Relaxed structures: Ag(001) on Ti2N(110) (anti-rutile structure)

The metal film is strained to fit the substrate, and the learned potential PET-MAD placed it. DFT then relaxed the substrate's upper half and the film's two nearest planes, with the rest of the film rigid.

The substrate's slab alone (30 N and 60 Ti atoms), relaxed in r2SCAN+rVV10:
90
Lattice="-6.9649 -6.0371 0 6.9649 -9.0557 0 0 0 28.7405" pbc="T T F"
Ti -3.482 -9.058 5.5
Ti 3.483 -9.058 5.5
Ti -3.482 -6.04 5.5
Ti 3.483 -6.04 5.5
Ti -3.482 -3.021 5.5
N -0.001 -12.076 6.722
N -0.001 -9.058 6.722
N -0.001 -6.039 6.722
N -0.001 -3.021 6.722
N -0.001 -0.002 6.722
Ti 1.375 -13.586 6.793
Ti -1.378 -10.567 6.791
Ti 1.375 -10.567 6.793
N 3.481 -10.567 6.791
Ti -5.59 -7.548 6.793
N -3.484 -7.549 6.791
Ti -1.378 -7.548 6.791
Ti 1.375 -7.549 6.793
N 3.481 -7.549 6.791
Ti 5.587 -7.548 6.791
N -3.484 -4.53 6.791
Ti -1.378 -4.529 6.791
Ti 1.375 -4.53 6.793
N 3.481 -4.53 6.791
Ti -1.378 -1.511 6.791
Ti -3.483 -9.057 8.202
Ti 3.482 -9.057 8.202
Ti -3.483 -6.038 8.202
Ti 3.482 -6.039 8.202
Ti -3.483 -3.02 8.202
Ti -0.001 -12.075 8.864
Ti -0.001 -9.056 8.864
Ti -0.001 -6.037 8.864
Ti -0.001 -3.019 8.864
Ti -0.001 0 8.864
N 0 -13.584 10.272
Ti -2.067 -10.565 10.272
N 0 -10.565 10.272
Ti 2.067 -10.565 10.272
Ti 4.898 -10.565 10.272
N -3.483 -9.056 10.272
N 3.482 -9.056 10.272
Ti -4.898 -7.546 10.272
Ti -2.067 -7.546 10.272
N 0 -7.546 10.272
Ti 2.067 -7.546 10.272
Ti 4.898 -7.546 10.272
N -3.482 -6.037 10.272
N 3.482 -6.037 10.272
Ti -4.898 -4.528 10.272
Ti -2.067 -4.528 10.272
N 0 -4.528 10.272
Ti 2.067 -4.528 10.272
N -3.482 -3.019 10.272
N 0 -1.509 10.272
Ti 0 -12.075 11.679
Ti 0 -9.056 11.679
Ti 0 -6.038 11.679
Ti 0 -3.019 11.679
Ti 0 0 11.679
Ti -3.483 -9.057 12.34
Ti 3.482 -9.057 12.34
Ti -3.483 -6.038 12.34
Ti 3.482 -6.038 12.34
Ti -3.483 -3.02 12.34
N 3.483 -10.567 13.75
N -3.482 -7.548 13.75
N 3.483 -7.548 13.75
N -3.482 -4.53 13.75
N 3.482 -4.53 13.75
Ti 1.376 -13.585 13.752
N 0 -12.076 13.821
Ti -1.377 -10.567 13.753
Ti 1.376 -10.567 13.752
N 0 -9.057 13.821
Ti -5.588 -7.548 13.752
Ti -1.377 -7.548 13.753
Ti 1.376 -7.548 13.752
Ti 5.588 -7.548 13.753
N 0 -6.039 13.821
Ti -1.377 -4.53 13.753
Ti 1.376 -4.53 13.752
N 0 -3.02 13.821
Ti -1.377 -1.511 13.753
N 0 -0.002 13.821
Ti -3.483 -9.058 15.042
Ti 3.482 -9.058 15.042
Ti -3.483 -6.04 15.042
Ti 3.482 -6.04 15.042
Ti -3.483 -3.021 15.042

The strained film alone (52 Ag atoms), relaxed in r2SCAN+rVV10:
52
Lattice="-6.9649 -6.0371 0 6.9649 -9.0557 0 0 0 28.7405" pbc="T T F"
Ag 0.103 -14.32 17.122
Ag -0.969 -11.766 17.122
Ag 1.71 -10.605 17.122
Ag 4.389 -9.444 17.122
Ag -2.04 -9.212 17.122
Ag 0.639 -8.051 17.122
Ag 3.317 -6.89 17.122
Ag -3.112 -6.658 17.122
Ag -0.433 -5.497 17.122
Ag 2.246 -4.336 17.122
Ag -4.183 -4.104 17.122
Ag -1.504 -2.943 17.122
Ag 1.174 -1.782 17.122
Ag 0.908 -12.463 19.19
Ag 3.587 -11.302 19.19
Ag -2.842 -11.07 19.19
Ag -0.163 -9.909 19.19
Ag 2.516 -8.748 19.19
Ag -3.914 -8.516 19.19
Ag 5.194 -7.587 19.19
Ag -1.235 -7.355 19.19
Ag 1.444 -6.194 19.19
Ag -4.985 -5.962 19.19
Ag -2.306 -4.801 19.19
Ag 0.372 -3.64 19.19
Ag -0.699 -1.085 19.19
Ag 0.105 -14.321 21.3
Ag -0.967 -11.767 21.3
Ag 1.712 -10.606 21.3
Ag 4.391 -9.445 21.3
Ag -2.038 -9.213 21.3
Ag 0.64 -8.052 21.3
Ag 3.319 -6.891 21.3
Ag -3.11 -6.659 21.3
Ag -0.431 -5.498 21.3
Ag 2.248 -4.337 21.3
Ag -4.181 -4.104 21.3
Ag -1.503 -2.943 21.3
Ag 1.176 -1.782 21.3
Ag 0.908 -12.464 23.338
Ag 3.587 -11.303 23.338
Ag -2.842 -11.07 23.338
Ag -0.163 -9.909 23.338
Ag 2.516 -8.748 23.338
Ag -3.914 -8.516 23.338
Ag 5.194 -7.587 23.338
Ag -1.235 -7.355 23.338
Ag 1.444 -6.194 23.338
Ag -4.985 -5.962 23.338
Ag -2.306 -4.801 23.338
Ag 0.372 -3.64 23.338
Ag -0.699 -1.086 23.338
